Relaxed structures from a DFT study of the Σ59 (3 3 10)[1-10] symmetric tilt grain boundary in bcc W

They can include metastable forms and reference structures, such as a clean host or a free molecule. Learned potentials proposed many of the starting structures, and made any amorphous part.

One form of the boundary (W84), relaxed in r2SCAN:
84
Lattice="4.4816 0 0 0 12.1707 0 0 0 25.2054" pbc="T T T"
W 2.241 10.723 0.284
W 0 3.364 0.575
W 2.241 8.068 0.767
W 0 0.666 1.153
W 2.241 5.412 1.386
W 0 10.119 1.683
W 2.241 2.754 2.024
W 0 7.452 2.262
W 2.241 0.045 2.581
W 0 4.798 2.891
W 2.241 9.503 3.131
W 0 2.135 3.481
W 2.241 6.847 3.737
W 0 11.601 4
W 2.241 4.191 4.374
W 0 8.89 4.567
W 2.241 1.551 4.901
W 0 6.221 5.231
W 2.241 10.94 5.414
W 0 3.579 5.942
W 2.241 8.277 6.099
W 0 0.916 6.305
W 2.241 5.565 6.659
W 0 10.252 6.79
W 2.241 2.976 7.402
W 0 7.658 7.484
W 2.241 0.226 7.575
W 2.241 6.993 8.844
W 0 2.261 8.924
W 0 11.676 8.862
W 2.241 9.678 9.129
W 0 4.923 9.286
W 2.241 0.174 10.176
W 0 7.589 10.259
W 2.241 2.882 10.405
W 0 10.197 10.928
W 2.241 5.492 11.025
W 0 0.829 11.473
W 2.241 8.2 11.666
W 0 3.491 11.872
W 2.241 10.865 12.338
W 0 6.142 12.514
W 2.241 1.447 12.886
W 0 8.807 13.178
W 2.241 4.102 13.37
W 0 11.505 13.755
W 2.241 6.759 13.989
W 0 2.052 14.286
W 2.241 9.416 14.627
W 0 4.718 14.865
W 2.241 12.126 15.184
W 0 7.373 15.493
W 2.241 2.668 15.733
W 0 10.035 16.084
W 2.241 5.324 16.34
W 0 0.569 16.602
W 2.241 7.98 16.977
W 0 3.281 17.17
W 2.241 10.619 17.504
W 0 5.95 17.834
W 2.241 1.231 18.017
W 0 8.591 18.545
W 2.241 3.894 18.702
W 0 11.255 18.908
W 2.241 6.606 19.261
W 0 1.919 19.393
W 2.241 9.194 20.005
W 0 4.513 20.087
W 2.241 11.944 20.178
W 2.241 5.178 21.446
W 0 0.494 21.464
W 0 9.91 21.527
W 2.241 2.493 21.732
W 0 7.248 21.889
W 2.241 11.997 22.778
W 0 4.582 22.862
W 2.241 9.288 23.008
W 0 1.973 23.53
W 2.241 6.679 23.627
W 0 11.341 24.076
W 2.241 3.971 24.269
W 0 8.68 24.475
W 2.241 1.306 24.941
W 0 6.029 25.116

One form of the boundary (W86), relaxed in r2SCAN:
86
Lattice="4.4816 0 0 0 12.1707 0 0 0 25.7865" pbc="T T T"
W 3.361 11.193 0.256
W 1.12 3.725 0.597
W 3.361 8.527 0.834
W 1.12 1.054 1.193
W 3.361 5.805 1.433
W 1.12 10.592 1.729
W 3.361 3.124 2.054
W 1.12 7.906 2.266
W 3.361 0.465 2.662
W 1.12 5.188 2.867
W 3.361 10.01 3.165
W 1.12 2.502 3.535
W 3.361 7.245 3.69
W 1.12 12.029 4.225
W 3.361 4.577 4.397
W 1.12 9.379 4.577
W 3.361 1.848 4.954
W 1.12 6.556 5.072
W 3.361 11.427 5.685
W 1.12 3.957 5.775
W 3.361 8.687 5.857
W 3.361 3.285 7.13
W 1.12 7.976 7.147
W 1.12 10.724 7.204
W 3.361 5.976 7.424
W 1.12 1.216 7.557
W 1.12 3.883 8.542
W 3.361 8.65 8.46
W 3.361 11.349 8.695
W 1.12 6.501 9.209
W 3.361 1.78 9.309
W 1.12 9.302 9.765
W 3.361 4.496 9.938
W 1.12 11.949 10.164
W 3.361 7.171 10.622
W 1.12 2.421 10.783
W 3.361 9.92 11.189
W 1.12 5.102 11.445
W 3.361 0.383 11.667
W 1.12 7.816 12.045
W 3.361 3.035 12.253
W 1.12 10.514 12.607
W 3.361 5.722 12.877
W 1.12 0.978 13.15
W 3.361 8.445 13.491
W 1.12 3.643 13.728
W 3.361 11.117 14.086
W 1.12 6.366 14.326
W 3.361 1.579 14.622
W 1.12 9.047 14.947
W 3.361 4.265 15.159
W 1.12 11.705 15.556
W 3.361 6.983 15.76
W 1.12 2.161 16.058
W 3.361 9.668 16.429
W 1.12 4.926 16.583
W 3.361 0.142 17.118
W 1.12 7.594 17.29
W 3.361 2.792 17.47
W 1.12 10.322 17.847
W 3.361 5.615 17.965
W 1.12 0.743 18.579
W 3.361 8.214 18.668
W 1.12 3.484 18.751
W 3.361 4.194 20.04
W 1.12 8.886 20.023
W 3.361 1.447 20.097
W 1.12 6.195 20.318
W 3.361 10.955 20.45
W 1.12 3.52 21.354
W 3.361 8.288 21.436
W 1.12 0.822 21.588
W 3.361 5.67 22.103
W 1.12 10.391 22.202
W 3.361 2.868 22.659
W 1.12 7.675 22.832
W 3.361 0.222 23.057
W 1.12 5 23.515
W 3.361 9.749 23.676
W 1.12 2.251 24.082
W 3.361 7.069 24.338
W 1.12 11.787 24.561
W 3.361 4.354 24.938
W 1.12 9.135 25.146
W 3.361 1.657 25.5
W 1.12 6.449 25.771

One form of the boundary (W172), relaxed in r2SCAN:
172
Lattice="8.9633 0 0 0 12.1707 0 0 0 25.7436" pbc="T T T"
W 1.119 1.677 0.312
W 5.603 1.681 0.307
W 3.365 6.452 0.626
W 7.839 6.459 0.621
W 1.119 11.198 0.857
W 5.603 11.196 0.861
W 3.361 3.775 1.18
W 7.843 3.756 1.203
W 1.127 8.523 1.473
W 5.595 8.522 1.467
W 3.362 1.057 1.747
W 7.842 1.06 1.777
W 1.129 5.826 2.094
W 5.594 5.825 2.088
W 3.361 10.608 2.336
W 7.842 10.582 2.329
W 1.105 3.14 2.643
W 5.617 3.141 2.639
W 3.362 7.91 2.928
W 7.842 7.9 2.92
W 1.114 0.464 3.232
W 5.608 0.464 3.233
W 7.842 5.197 3.503
W 3.362 5.205 3.585
W 1.129 10.015 3.767
W 5.592 10.016 3.766
W 3.361 2.489 3.925
W 7.842 2.527 4.097
W 1.19 7.226 4.395
W 5.532 7.226 4.394
W 7.842 12.026 4.796
W 3.361 12.096 4.818
W 1.168 4.573 5.046
W 5.554 4.571 5.045
W 3.361 9.438 5.194
W 7.843 9.398 5.17
W 1.014 1.832 5.535
W 5.708 1.832 5.534
W 7.842 6.576 5.713
W 1.102 11.444 6.287
W 5.62 11.443 6.288
W 3.362 2.808 6.429
W 7.841 3.961 6.381
W 1.082 8.8 6.452
W 5.64 8.799 6.45
W 3.36 5.37 6.638
W 3.362 7.87 7.51
W 1.107 3.33 7.734
W 5.613 3.332 7.734
W 7.842 8.023 7.768
W 3.361 10.627 7.829
W 7.843 10.74 7.809
W 1.004 5.981 8.01
W 5.72 5.983 8.005
W 7.842 1.236 8.094
W 3.362 1.099 8.4
W 1.155 8.603 9.029
W 5.566 8.606 9.029
W 3.361 3.919 9.119
W 7.843 3.884 9.149
W 1.108 11.313 9.299
W 5.615 11.313 9.296
W 3.361 6.512 9.724
W 7.842 6.508 9.83
W 1.117 1.785 9.908
W 5.606 1.784 9.902
W 3.361 9.253 10.327
W 7.842 9.277 10.361
W 1.13 4.497 10.551
W 5.591 4.494 10.554
W 7.844 11.941 10.742
W 3.36 11.915 10.776
W 1.13 7.15 11.203
W 5.591 7.147 11.196
W 3.359 2.412 11.396
W 7.845 2.422 11.394
W 1.12 9.894 11.762
W 5.603 9.892 11.76
W 3.361 5.098 12.029
W 7.842 5.096 12.058
W 1.117 0.369 12.26
W 5.606 0.371 12.254
W 3.359 7.791 12.632
W 7.845 7.794 12.651
W 1.12 3.034 12.862
W 5.602 3.034 12.865
W 3.36 10.49 13.179
W 7.844 10.493 13.184
W 1.124 5.711 13.493
W 5.598 5.718 13.498
W 3.361 0.975 13.733
W 7.844 0.973 13.729
W 1.12 8.415 14.074
W 5.602 8.396 14.052
W 3.368 3.649 14.338
W 7.837 3.648 14.344
W 1.121 11.111 14.649
W 5.602 11.114 14.619
W 3.369 6.345 14.959
W 7.835 6.345 14.966
W 1.121 1.588 15.201
W 5.602 1.562 15.208
W 3.347 9.029 15.511
W 7.859 9.031 15.515
W 1.121 4.271 15.791
W 5.601 4.26 15.8
W 3.356 11.706 16.105
W 7.849 11.707 16.104
W 1.121 6.974 16.374
W 5.602 6.966 16.457
W 3.371 2.155 16.638
W 7.834 2.155 16.639
W 5.602 9.681 16.797
W 1.121 9.644 16.969
W 3.431 4.945 17.266
W 7.773 4.945 17.267
W 1.121 0.145 17.668
W 5.602 0.075 17.69
W 3.409 7.599 17.917
W 7.796 7.598 17.917
W 1.121 2.773 18.042
W 5.602 2.733 18.066
W 3.255 10.339 18.406
W 7.949 10.339 18.407
W 1.121 5.595 18.585
W 3.344 0.727 19.16
W 7.861 0.726 19.159
W 3.323 3.372 19.322
W 7.882 3.371 19.324
W 1.122 8.21 19.253
W 5.602 9.363 19.301
W 5.603 6.801 19.51
W 5.602 4.301 20.382
W 1.121 4.147 20.64
W 3.35 8.839 20.606
W 7.856 8.84 20.606
W 1.121 1.431 20.68
W 5.602 1.544 20.7
W 3.243 6.187 20.877
W 7.959 6.189 20.882
W 1.122 10.935 20.966
W 5.602 11.072 21.271
W 3.397 3.565 21.9
W 7.809 3.568 21.901
W 1.12 8.287 22.021
W 5.602 8.252 21.991
W 3.348 0.858 22.168
W 7.855 0.858 22.171
W 5.602 5.659 22.596
W 1.121 5.662 22.702
W 3.357 10.386 22.774
W 7.846 10.386 22.78
W 1.121 2.894 23.233
W 5.602 2.918 23.199
W 3.372 7.676 23.426
W 7.833 7.674 23.423
W 1.119 0.229 23.613
W 5.603 0.256 23.648
W 3.372 5.024 24.068
W 7.833 5.021 24.075
W 1.118 9.749 24.265
W 5.604 9.759 24.268
W 3.361 2.278 24.632
W 7.844 2.277 24.633
W 1.121 7.075 24.93
W 5.602 7.072 24.9
W 3.358 11.8 25.126
W 7.846 11.802 25.132
W 1.118 4.377 25.523
W 5.604 4.38 25.503
W 3.361 9.137 25.736
W 7.843 9.137 25.733

One form of the boundary (W86), relaxed in r2SCAN:
86
Lattice="4.4816 0 0 0 12.1707 0 0 0 25.836" pbc="T T T"
W 0 11.946 0.192
W 2.241 4.475 0.543
W 0 9.217 0.792
W 2.241 1.83 1.156
W 0 6.578 1.381
W 2.241 11.295 1.628
W 0 3.82 2.061
W 2.241 8.631 2.37
W 0 1.167 2.59
W 2.241 5.956 2.765
W 0 10.603 2.944
W 2.241 3.232 3.666
W 2.241 0.496 3.94
W 0 8.184 3.895
W 0 5.508 4.121
W 0 11.593 5.192
W 0 2.099 5.418
W 2.241 6.581 5.373
W 2.241 9.318 5.647
W 0 4.517 6.369
W 2.241 12.041 6.548
W 0 7.253 6.723
W 2.241 2.546 6.942
W 0 9.905 7.252
W 2.241 5.209 7.684
W 0 0.493 7.931
W 2.241 7.915 8.156
W 0 3.132 8.521
W 2.241 10.561 8.77
W 0 5.861 9.121
W 2.241 1.093 9.377
W 0 8.516 9.635
W 2.241 3.76 9.958
W 0 11.174 10.218
W 2.241 6.465 10.543
W 0 1.694 10.82
W 2.241 9.128 11.115
W 0 4.391 11.411
W 2.241 11.791 11.687
W 0 7.082 12.013
W 2.241 2.326 12.273
W 0 9.74 12.596
W 2.241 4.992 12.853
W 0 0.225 13.11
W 2.241 7.695 13.461
W 0 2.954 13.71
W 2.241 10.341 14.074
W 0 5.593 14.299
W 2.241 0.876 14.546
W 0 8.351 14.979
W 2.241 3.54 15.288
W 0 11.003 15.508
W 2.241 6.215 15.683
W 0 1.568 15.862
W 2.241 8.938 16.584
W 0 3.986 16.813
W 2.241 11.675 16.858
W 0 6.663 17.039
W 0 0.577 18.11
W 2.241 5.59 18.291
W 0 10.072 18.336
W 2.241 2.853 18.565
W 0 7.653 19.287
W 2.241 0.13 19.466
W 0 4.918 19.641
W 2.241 9.625 19.86
W 0 2.266 20.17
W 2.241 6.961 20.602
W 0 11.678 20.849
W 2.241 4.256 21.074
W 0 9.039 21.439
W 2.241 1.61 21.688
W 0 6.31 22.039
W 2.241 11.078 22.295
W 0 3.655 22.553
W 2.241 8.411 22.876
W 0 0.997 23.136
W 2.241 5.706 23.461
W 0 10.477 23.738
W 2.241 3.043 24.033
W 0 7.78 24.329
W 2.241 0.38 24.605
W 0 5.088 24.931
W 2.241 9.845 25.191
W 0 2.431 25.514
W 2.241 7.179 25.771

One form of the boundary (W168), relaxed in r2SCAN:
168
Lattice="8.9633 0 0 4.4816 12.1707 0 0 0 25.1426" pbc="T T T"
W 11.212 8.818 0.031
W 6.714 8.829 0.052
W 4.475 1.401 0.296
W 8.967 1.412 0.289
W 6.726 6.138 0.646
W 11.207 6.136 0.659
W 4.486 10.867 0.874
W 8.949 10.87 0.899
W 6.735 3.45 1.221
W 2.231 3.467 1.264
W 4.488 8.217 1.522
W 8.956 8.224 1.52
W 6.709 0.793 1.722
W 2.245 0.782 1.757
W 4.48 5.507 2.096
W 8.984 5.521 2.105
W 11.199 10.249 2.3
W 6.72 10.251 2.4
W 4.468 2.824 2.623
W 8.985 2.84 2.719
W 6.716 7.646 2.943
W 11.199 7.602 2.929
W 8.981 0.13 3.048
W 4.426 0.171 3.165
W 6.817 4.844 3.538
W 2.143 4.912 3.84
W 4.381 9.701 4.056
W 9.099 9.664 4.095
W 2.196 2.222 4.201
W 6.796 2.233 4.166
W 4.469 6.992 4.332
W 8.946 7.043 4.34
W 11.056 11.741 4.43
W 6.817 11.607 4.665
W 4.532 4.117 4.832
W 6.73 9.051 5.442
W 4.481 1.533 5.495
W 8.92 0.314 5.583
W 6.68 6.399 5.615
W 11.203 7.618 5.703
W 8.971 2.966 5.756
W 11.255 10.202 6.367
W 9.057 5.522 6.533
W 4.334 5.656 6.769
W 6.71 0.907 6.866
W 2.224 0.958 6.858
W 4.555 8.319 7.032
W 8.918 8.307 6.997
W 2.377 3.578 7.103
W 6.621 3.615 7.142
W 8.865 10.998 7.358
W 4.577 10.929 7.66
W 11.148 6.257 8.033
W 6.74 6.215 8.15
W 4.477 1.517 8.269
W 8.957 1.561 8.255
W 6.745 8.926 8.479
W 11.191 8.909 8.575
W 8.961 4.166 8.798
W 4.476 4.164 8.898
W 6.743 11.606 9.093
W 11.202 11.593 9.102
W 8.967 6.867 9.441
W 4.468 6.878 9.476
W 2.234 2.138 9.678
W 6.729 2.131 9.676
W 8.953 9.553 9.934
W 4.494 9.535 9.977
W 2.227 4.785 10.299
W 6.727 4.782 10.324
W 4.485 0.051 10.539
W 8.966 0.053 10.552
W 6.726 7.497 10.909
W 11.197 7.487 10.902
W 8.955 2.743 11.146
W 4.489 2.733 11.168
W 6.731 10.153 11.421
W 11.201 10.157 11.436
W 4.479 5.413 11.781
W 8.962 5.416 11.761
W 2.243 0.672 11.988
W 6.724 0.67 12.009
W 4.474 8.103 12.349
W 8.966 8.099 12.333
W 6.731 3.342 12.624
W 2.233 3.352 12.602
W 4.478 10.759 12.861
W 8.97 10.769 12.867
W 2.237 6.034 13.23
W 6.719 6.032 13.217
W 8.959 1.303 13.446
W 4.496 1.3 13.47
W 6.71 8.721 13.792
W 11.214 8.703 13.835
W 4.488 3.947 14.091
W 8.956 3.954 14.093
W 6.736 11.378 14.293
W 11.2 11.389 14.328
W 4.461 6.65 14.677
W 8.965 6.663 14.667
W 2.246 1.921 14.871
W 6.725 1.919 14.971
W 8.977 9.347 15.194
W 4.459 9.33 15.291
W 6.728 4.524 15.514
W 2.246 4.568 15.501
W 4.464 12.041 15.62
W 9.019 11.999 15.736
W 6.627 7.327 16.11
W 11.302 7.258 16.412
W 9.064 2.47 16.627
W 4.346 2.507 16.666
W 6.649 9.937 16.737
W 11.249 9.949 16.772
W 4.499 5.128 16.912
W 8.976 5.179 16.903
W 2.389 0.429 17.001
W 6.628 0.564 17.236
W 8.912 8.054 17.403
W 6.715 3.119 18.013
W 8.964 10.638 18.066
W 6.765 5.772 18.186
W 4.524 11.857 18.155
W 2.242 4.553 18.275
W 4.474 9.205 18.328
W 2.19 1.969 18.938
W 4.387 6.649 19.104
W 9.111 6.515 19.34
W 11.221 11.213 19.429
W 6.735 11.264 19.437
W 4.527 3.864 19.569
W 8.89 3.852 19.603
W 6.823 8.555 19.713
W 11.068 8.592 19.675
W 4.58 1.173 19.929
W 8.868 1.242 20.231
W 2.297 5.914 20.604
W 6.705 5.955 20.721
W 4.488 10.61 20.826
W 8.968 10.654 20.84
W 6.7 3.245 21.05
W 2.254 3.262 21.146
W 4.484 8.005 21.37
W 8.969 8.007 21.47
W 2.243 0.578 21.673
W 6.702 0.564 21.664
W 4.477 5.304 22.013
W 8.976 5.293 22.048
W 6.716 10.04 22.247
W 11.211 10.033 22.249
W 4.491 2.618 22.506
W 8.95 2.636 22.548
W 6.718 7.389 22.895
W 11.218 7.386 22.871
W 4.479 12.118 23.123
W 8.96 12.12 23.11
W 2.248 4.684 23.473
W 6.719 4.673 23.48
W 4.49 9.427 23.717
W 8.956 9.438 23.739
W 2.244 2.014 24.007
W 6.714 2.018 23.992
W 4.483 6.755 24.332
W 8.966 6.758 24.352
W 6.721 11.501 24.58
W 11.202 11.498 24.56
W 4.479 4.071 24.905
W 8.971 4.068 24.92

The cleaved cell (W86), relaxed in r2SCAN:
86
Lattice="4.4816 0 0 0 12.1707 0 0 0 38.7865" pbc="T T F"
W 1.121 7.901 7.054
W 3.362 3.379 7.303
W 1.121 10.589 7.572
W 3.362 5.926 7.789
W 1.121 1.106 8.101
W 3.362 8.606 8.287
W 1.121 3.881 8.539
W 3.362 11.293 8.824
W 1.121 6.563 9.168
W 3.362 1.839 9.388
W 1.121 9.284 9.76
W 3.362 4.538 10.062
W 1.121 11.97 10.326
W 3.362 7.216 10.64
W 1.121 2.456 10.911
W 3.362 9.898 11.215
W 1.121 5.122 11.503
W 3.362 0.38 11.784
W 1.121 7.812 12.091
W 3.362 3.046 12.347
W 1.121 10.495 12.681
W 3.362 5.744 12.955
W 1.121 0.989 13.252
W 3.362 8.444 13.552
W 1.121 3.672 13.815
W 3.362 11.115 14.152
W 1.121 6.375 14.382
W 3.362 1.592 14.695
W 1.121 9.055 15.008
W 3.362 4.283 15.238
W 1.121 11.712 15.631
W 3.362 6.994 15.832
W 1.121 2.168 16.138
W 3.362 9.672 16.493
W 1.121 4.939 16.666
W 3.362 0.137 17.186
W 1.121 7.605 17.352
W 3.362 2.792 17.541
W 1.121 10.319 17.923
W 3.362 5.62 18.045
W 1.121 0.737 18.653
W 3.362 8.215 18.735
W 1.121 3.463 18.821
W 3.362 4.192 20.11
W 1.121 8.887 20.092
W 3.362 1.446 20.16
W 1.121 6.198 20.338
W 3.362 10.954 20.473
W 1.121 3.526 21.419
W 3.362 8.287 21.499
W 1.121 0.824 21.649
W 3.362 5.677 22.165
W 1.121 10.393 22.267
W 3.362 2.878 22.722
W 1.121 7.682 22.897
W 3.362 0.231 23.115
W 1.121 5.015 23.578
W 3.362 9.758 23.734
W 1.121 2.266 24.143
W 3.362 7.077 24.409
W 1.121 11.795 24.617
W 3.362 4.371 25.002
W 1.121 9.135 25.212
W 3.362 1.673 25.551
W 1.121 6.455 25.835
W 3.362 11.19 26.083
W 1.121 3.748 26.447
W 3.362 8.522 26.678
W 1.121 1.071 27.01
W 3.362 5.826 27.298
W 1.121 10.594 27.568
W 3.362 3.157 27.887
W 1.121 7.921 28.14
W 3.362 0.496 28.459
W 1.121 5.246 28.73
W 3.362 9.99 29.012
W 1.121 2.539 29.405
W 3.362 7.272 29.625
W 1.121 11.988 29.961
W 3.362 4.582 30.255
W 1.121 9.309 30.5
W 3.362 1.797 30.684
W 1.121 6.603 30.987
W 3.362 11.283 31.214
W 1.121 4.074 31.491
W 3.362 8.64 31.733

The cleaved cell (W86, net moment 0.3 μB), relaxed in r2SCAN:
86
Lattice="4.4816 0 0 0 12.1707 0 0 0 38.7865" pbc="T T F"
W 1.121 5.172 6.774
W 1.121 7.88 7.288
W 3.362 3.546 7.445
W 1.121 10.56 7.863
W 3.362 5.967 8.019
W 1.121 1.088 8.393
W 3.362 8.633 8.554
W 1.121 3.838 8.876
W 3.362 11.285 9.137
W 1.121 6.578 9.469
W 3.362 1.789 9.693
W 1.121 9.267 10.053
W 3.362 4.499 10.343
W 1.121 11.94 10.618
W 3.362 7.192 10.923
W 1.121 2.421 11.227
W 3.362 9.871 11.503
W 1.121 5.095 11.797
W 3.362 0.358 12.068
W 1.121 7.791 12.39
W 3.362 3.021 12.646
W 1.121 10.476 12.973
W 3.362 5.72 13.234
W 1.121 0.965 13.542
W 3.362 8.419 13.841
W 1.121 3.651 14.109
W 3.362 11.091 14.447
W 1.121 6.354 14.676
W 3.362 1.566 14.989
W 1.121 9.028 15.302
W 3.362 4.261 15.528
W 1.121 11.684 15.926
W 3.362 6.969 16.12
W 1.121 2.144 16.43
W 3.362 9.646 16.783
W 1.121 4.915 16.958
W 3.362 0.114 17.483
W 1.121 7.582 17.649
W 3.362 2.77 17.832
W 1.121 10.295 18.211
W 3.362 5.598 18.335
W 1.121 0.715 18.943
W 3.362 8.193 19.03
W 1.121 3.448 19.116
W 3.362 4.168 20.402
W 1.121 8.867 20.386
W 3.362 1.427 20.452
W 1.121 6.177 20.66
W 3.362 10.936 20.778
W 1.121 3.515 21.717
W 3.362 8.274 21.79
W 1.121 0.81 21.942
W 3.362 5.663 22.453
W 1.121 10.375 22.562
W 3.362 2.865 23.015
W 1.121 7.667 23.206
W 3.362 0.215 23.4
W 1.121 4.999 23.882
W 3.362 9.743 24.032
W 1.121 2.255 24.432
W 3.362 7.063 24.695
W 1.121 11.777 24.9
W 3.362 4.361 25.3
W 1.121 9.118 25.503
W 3.362 1.661 25.835
W 1.121 6.434 26.158
W 3.362 11.176 26.362
W 1.121 3.746 26.751
W 3.362 8.505 26.967
W 1.121 1.072 27.3
W 3.362 5.82 27.583
W 1.121 10.582 27.848
W 3.362 3.159 28.19
W 1.121 7.903 28.434
W 3.362 0.481 28.733
W 1.121 5.188 29.113
W 3.362 9.971 29.302
W 1.121 2.501 29.664
W 3.362 7.242 29.909
W 1.121 12.017 30.234
W 3.362 4.469 30.412
W 1.121 9.361 30.758
W 3.362 1.772 30.933
W 1.121 6.939 31.335
W 3.362 11.267 31.494
W 3.362 8.571 32.012
